Relaxed surfaces of Y3BO6 (Cmc21)

Miller indices refer to the conventional cell with roughly a = 8.5 Å, b = 10.7 Å, c = 5.2 Å. A slab's termination, or an adsorbate's site, needn't be the most stable one. Unless it was free, the lattice is the bulk crystal's, which may come from another functional.

A (021) slab (6 B, 36 O and 18 Y atoms), relaxed in r2SCAN with the first 24 atoms held:
60
Lattice="8.6583 0 0 -4.2851 7.5236 0 0 0 26.4283" pbc="T T F"
Y 6.167 1.448 11.252
O -0.289 1.783 11.307
O 2.681 6.893 11.307
O 1.771 4.003 11.386
B 2.976 3.303 11.979
O -0.615 5.391 12.31
O 2.416 2.238 12.9
O 3.624 4.316 12.9
O 5.258 0.362 12.969
O 6.661 2.776 12.969
Y 0.196 2.997 13.02
Y 1.866 5.87 13.02
Y 3.14 0.096 13.264
Y 5.843 4.747 13.264
O -3.432 7.028 13.51
O -0.147 1.475 14.696
Y 6.099 1.488 14.698
O 0.909 4.505 14.711
O 3.019 6.921 14.696
B -4.238 7.496 14.69
O 3.929 1.134 15.043
Y 3.13 3.213 14.988
O 5.332 3.548 15.043
O -1.266 5.769 15.121
O 4.68 2.313 7.871
B 5.692 1.724 8.561
O 2.335 3.675 8.865
O 5.451 0.476 9.121
O 1.085 1.071 9.086
O 6.657 2.551 9.121
O 3.98 6.051 9.086
Y 3.114 1.363 9.274
Y 4.729 4.143 9.274
Y 0.267 3.022 9.571
Y 1.88 5.796 9.571
O -0.347 5.234 9.863
Y -3.791 7.236 10.712
O -2.625 5.158 10.918
B -1.189 5.724 10.941
O -1.408 7.252 10.918
O 3.963 2.729 10.967
B -0.068 5.072 15.679
O -3.689 7.177 16.131
O -0.596 3.998 16.591
O 0.604 6.063 16.591
Y 3.072 0.081 16.777
O 2.214 2.167 16.754
O 3.585 4.527 16.754
Y 5.823 4.814 16.777
Y 0.104 1.987 17.011
Y 2.698 6.45 17.011
O 6.525 1.24 17.191
B 5.478 1.849 17.957
O -1.772 6.063 18.23
O 4.35 1.151 18.284
O 5.526 3.174 18.284
Y 2.981 3.3 18.471
Y 0.087 4.982 18.616
O 0.772 2.946 18.862
O 2.195 5.395 18.862

A (110) slab (4 B, 24 O and 12 Y atoms), relaxed in r2SCAN with the first 16 atoms held:
40
Lattice="5.1277 0 0 0 6.9766 0 0 0 28.0454" pbc="T T F"
O 3.725 1.726 11.619
O 1.161 1.96 11.806
Y 5.103 0.11 11.985
O 1.304 5.226 12.626
B 2.804 5.326 12.706
O 3.44 4.055 13.229
Y 2.539 1.962 13.463
O 3.326 6.438 13.593
O 0.762 0.539 14.452
Y 5.103 5.014 14.582
O 0.876 2.922 14.816
B 0.24 1.65 15.339
O 3.868 1.751 15.42
Y 2.539 6.867 16.06
O 3.725 5.016 16.239
O 1.161 5.251 16.426
Y 0.194 3.474 7.906
O 0.604 5.733 7.896
O 0.768 1.34 8.066
B 0.204 0.054 8.604
O 3.897 0.159 8.872
O 3.693 3.493 9.137
Y 2.527 5.454 9.306
O 1.208 3.667 9.704
Y 2.348 1.728 9.841
O 0.974 6.87 9.991
Y 4.882 3.59 11.351
O 3.451 5.511 11.36
O 0.887 1.466 16.686
Y 2.318 3.387 16.694
O 3.538 0.107 18.055
Y 4.912 5.249 18.204
O 3.772 3.31 18.342
Y 5.09 1.522 18.739
O 1.129 3.483 18.909
O 1.333 6.817 19.173
B 2.768 6.922 19.441
O 3.332 5.637 19.98
O 3.168 1.244 20.15
Y 2.758 3.503 20.14

A (111) slab (6 B, 36 O and 18 Y atoms), relaxed in r2SCAN with the first 20 atoms held:
60
Lattice="6.9766 0 0 1.5492 8.5186 0 0 0 27.0336" pbc="T T F"
O 1.011 5.548 11.745
B 6.876 4.525 11.861
O 1.423 1.118 12.015
O 5.604 5.325 12.054
B 3.199 8.171 12.323
O 5.251 1.075 12.405
Y 6.563 7.407 12.568
O 4.471 8.136 13.146
Y 3.363 1.99 13.154
O 7.103 3.825 13.185
O 3.275 4.211 13.251
O 2.088 7.777 13.275
Y 6.867 1.612 13.726
Y 1.659 5.333 14.131
Y 5.163 4.68 14.337
O 5.016 2.468 14.565
O 6.775 6.645 14.807
O 1.751 1.901 15.173
O 3.51 5.904 15.186
Y 3.512 8.057 15.289
O 0.939 2.669 7.894
O 3.089 6.584 8.016
O 5.6 2.434 8.092
B 6.84 1.878 8.159
O 6.795 6.481 8.165
Y 6.642 4.403 8.565
B 3.225 5.381 8.638
Y 5.002 7.433 8.936
O 7.035 0.787 9.028
O 3.282 0.983 9.106
O 4.485 5.036 9.126
O 2.122 4.806 9.257
Y 1.405 7.139 9.517
Y 1.78 2.177 9.975
Y 5.071 1.598 10.193
O 6.566 7.868 10.449
O 6.803 3.605 10.686
O 3.511 2.845 11.082
O 3.273 7.34 11.074
Y 3.483 5.029 11.279
O 6.425 0.137 15.813
B 6.893 7.607 15.971
O 1.429 4.185 16.099
O 5.591 8.343 16.17
B 1.629 2.74 16.385
Y 5.044 1.969 16.61
O 5.278 4.181 16.573
O 2.952 2.616 17.137
O 0.491 2.285 17.305
Y 3.401 5.131 17.342
O 7.19 6.963 17.326
O 3.215 7.4 17.413
Y 6.965 4.777 17.866
Y 0.154 0.229 18.19
Y 5.135 7.779 18.41
O 4.901 1.142 18.762
O 5.119 5.67 18.81
O 1.94 4.404 18.982
Y 2.861 2.462 19.26
O 1.915 0.628 19.462

A (221) slab (8 B, 48 O and 24 Y atoms), relaxed in r2SCAN with the first 34 atoms held:
80
Lattice="6.9766 0 0 1.5492 12.3063 0 0 0 26.52" pbc="T T F"
B 1.65 3.064 11.263
Y 3.363 5.545 11.268
O 6.775 10.484 11.278
Y 3.512 11.976 11.263
Y 5.163 8.475 11.488
O 6.438 0.398 11.59
Y 5.014 2.425 11.747
Y 6.867 5.379 11.933
O 3.51 9.912 11.882
O 4.055 0.291 11.956
B 6.876 11.778 12.04
O 2.922 3.305 12.05
O 0.539 3.009 12.291
O 5.016 6.465 12.439
O 1.751 6.132 13.201
O 1.423 8.617 13.319
O 7.103 11.559 13.521
O 3.275 11.945 13.455
O 5.251 8.706 13.7
Y 7.086 0.99 13.912
O 5.226 2.451 14.113
Y 1.962 3.943 14.097
B 1.65 7.337 14.097
Y 3.363 9.818 14.103
Y 3.614 0.442 14.323
O 6.438 4.671 14.424
Y 5.014 6.698 14.582
O 1.96 1.879 14.716
O 4.055 4.564 14.79
Y 6.867 9.652 14.767
B 5.326 3.745 14.874
O 2.922 7.578 14.884
O 7.515 7.282 15.125
O 5.016 10.739 15.274
O 1.518 0.142 7.742
O 3.285 3.279 7.65
O 6.923 3.18 7.911
O 5.197 0.001 7.976
Y 1.554 4.543 8.304
Y 3.428 1.277 8.35
O 6.958 6.219 8.494
Y 5.109 4.237 8.56
O 3.428 5.837 8.636
Y 3.403 7.887 8.577
B 3.186 11.453 8.664
O 1.097 8.476 8.821
Y 6.794 1.239 8.922
O 5.609 8.362 8.983
Y 6.71 10.425 8.962
B 6.954 7.476 9.182
O 4.444 11.125 9.163
O 2.083 11.056 9.41
O 4.954 2.184 9.571
O 1.73 1.877 10.297
O 1.476 4.369 10.485
O 3.263 7.651 10.608
O 5.205 4.484 10.731
O 7.055 7.341 10.686
Y 1.619 8.994 11.257
O 1.819 10.022 15.687
O 6.87 0.697 16.194
O 1.785 4.008 16.223
O 5.473 3.562 16.301
O 3.696 0.724 16.576
Y 1.856 8.18 16.889
O 5.232 6.646 17
Y 1.839 1.905 17.102
O 6.362 8.834 17.077
Y 3.523 4.84 17.178
Y 7.126 4.895 17.198
B 5.22 8.05 17.239
B 1.577 12.018 17.244
Y 5.021 10.994 17.379
O 4.049 8.725 17.485
Y 5.331 1.846 17.666
O 2.884 11.873 17.716
O 1.866 6.193 17.785
O 7.363 11.733 17.891
O 3.529 2.986 18.211
O 7.155 2.978 18.236

A (110) slab (16 B, 96 O and 48 Y atoms), relaxed in r2SCAN with the first 80 atoms held:
160
Lattice="5.1277 0 0 0 27.9064 0 0 0 29.7643" pbc="T T F"
O 3.44 0.127 12.21
Y 4.874 5.163 12.199
O 3.44 7.103 12.21
Y 4.874 12.14 12.199
O 3.44 14.08 12.21
Y 4.874 19.116 12.199
O 3.44 21.056 12.21
Y 4.874 26.093 12.199
O 3.725 3.275 12.479
O 3.725 10.251 12.479
O 3.725 17.228 12.479
O 3.725 24.205 12.479
O 1.161 3.51 12.666
O 1.161 10.486 12.666
O 1.161 17.463 12.666
O 1.161 24.439 12.666
Y 5.103 1.659 12.844
Y 5.103 8.636 12.844
Y 5.103 15.612 12.844
Y 5.103 22.589 12.844
O 1.304 6.775 13.485
O 1.304 13.751 13.485
O 1.304 20.728 13.485
O 1.304 27.705 13.485
B 2.804 6.876 13.565
B 2.804 13.852 13.565
B 2.804 20.829 13.565
B 2.804 27.805 13.565
O 3.44 5.604 14.088
O 3.44 12.581 14.088
O 3.44 19.557 14.088
O 3.44 26.534 14.088
Y 2.539 3.512 14.323
Y 2.539 10.488 14.323
Y 2.539 17.465 14.323
Y 2.539 24.441 14.323
O 3.326 1.011 14.452
O 3.326 7.987 14.452
O 3.326 14.964 14.452
O 3.326 21.94 14.452
O 0.762 2.088 15.312
O 0.762 9.064 15.312
O 0.762 16.041 15.312
O 0.762 23.018 15.312
Y 5.103 6.563 15.442
Y 5.103 13.54 15.442
Y 5.103 20.517 15.442
Y 5.103 27.493 15.442
O 0.876 4.471 15.676
O 0.876 11.448 15.676
O 0.876 18.424 15.676
O 0.876 25.401 15.676
B 0.24 3.199 16.199
B 0.24 10.176 16.199
B 0.24 17.153 16.199
B 0.24 24.129 16.199
O 3.868 3.3 16.279
O 3.868 10.277 16.279
O 3.868 17.254 16.279
O 3.868 24.23 16.279
Y 2.539 1.439 16.92
Y 2.539 8.416 16.92
Y 2.539 15.393 16.92
Y 2.539 22.369 16.92
O 3.725 6.565 17.098
O 3.725 13.542 17.098
O 3.725 20.519 17.098
O 3.725 27.495 17.098
O 1.161 6.8 17.286
O 1.161 13.777 17.286
O 1.161 20.753 17.286
O 1.161 27.73 17.286
O 0.876 2.972 17.555
Y 2.31 4.912 17.565
O 0.876 9.948 17.555
Y 2.31 11.889 17.565
O 0.876 16.925 17.555
Y 2.31 18.865 17.565
O 0.876 23.902 17.555
Y 2.31 25.842 17.565
O 3.562 27.135 8.111
Y 0.152 5.238 8.747
O 0.618 7.369 8.723
O 0.603 14.26 8.74
Y 4.984 25.677 8.667
Y 0.18 12.049 8.759
Y 0.154 18.949 8.768
O 0.521 21.155 8.77
O 0.701 3.092 8.922
O 0.767 9.918 8.924
O 0.781 16.825 8.915
O 0.765 23.674 8.926
B 0.2 8.66 9.454
B 0.202 15.567 9.452
B 0.155 22.464 9.467
O 3.845 1.956 9.749
B 0.064 2.139 9.701
O 3.89 8.722 9.703
O 3.894 15.668 9.705
O 3.839 22.636 9.705
Y 2.735 27.746 9.942
O 3.684 5.111 10.022
O 3.694 12.044 10.015
O 3.684 18.99 10.042
Y 2.517 7.08 10.191
Y 2.522 14.01 10.158
Y 2.498 20.953 10.164
O 1.142 26.278 10.299
O 3.741 25.805 10.376
O 0.906 1.474 10.621
O 1.189 5.287 10.556
O 1.203 12.219 10.562
O 1.197 19.144 10.556
Y 2.346 3.345 10.722
Y 2.339 10.307 10.715
Y 2.34 17.238 10.714
Y 2.276 24.219 10.703
O 0.951 8.462 10.838
O 0.956 15.39 10.846
O 0.91 22.296 10.871
O 3.474 8.708 18.893
O 3.52 15.614 18.918
O 3.515 22.542 18.926
Y 4.903 20.697 19.049
Y 4.91 27.66 19.042
O 3.47 1.625 19.143
Y 4.84 6.786 19.061
Y 4.903 13.767 19.05
O 3.76 11.861 19.209
O 3.766 18.786 19.202
O 3.753 25.718 19.208
O 1.177 5.2 19.388
O 3.706 4.727 19.465
Y 5.062 10.052 19.6
Y 5.086 16.995 19.606
Y 5.081 23.925 19.573
O 1.12 12.015 19.722
O 1.13 18.96 19.75
O 1.121 25.894 19.742
Y 0.171 3.258 19.822
O 1.281 1.143 20.015
B 2.628 0.959 20.064
O 1.275 8.369 20.06
O 1.33 15.337 20.06
O 1.326 22.283 20.061
B 2.719 8.54 20.297
B 2.766 15.438 20.312
B 2.764 22.345 20.31
O 3.265 0.007 20.842
O 3.328 7.33 20.838
O 3.345 14.18 20.849
O 3.331 21.087 20.84
O 3.085 9.85 20.994
Y 2.718 12.055 20.996
O 3.167 16.745 21.025
Y 2.744 18.956 21.005
O 3.181 23.636 21.042
Y 2.715 25.767 21.017
Y 2.42 5.328 21.098
O 0.998 3.87 21.654
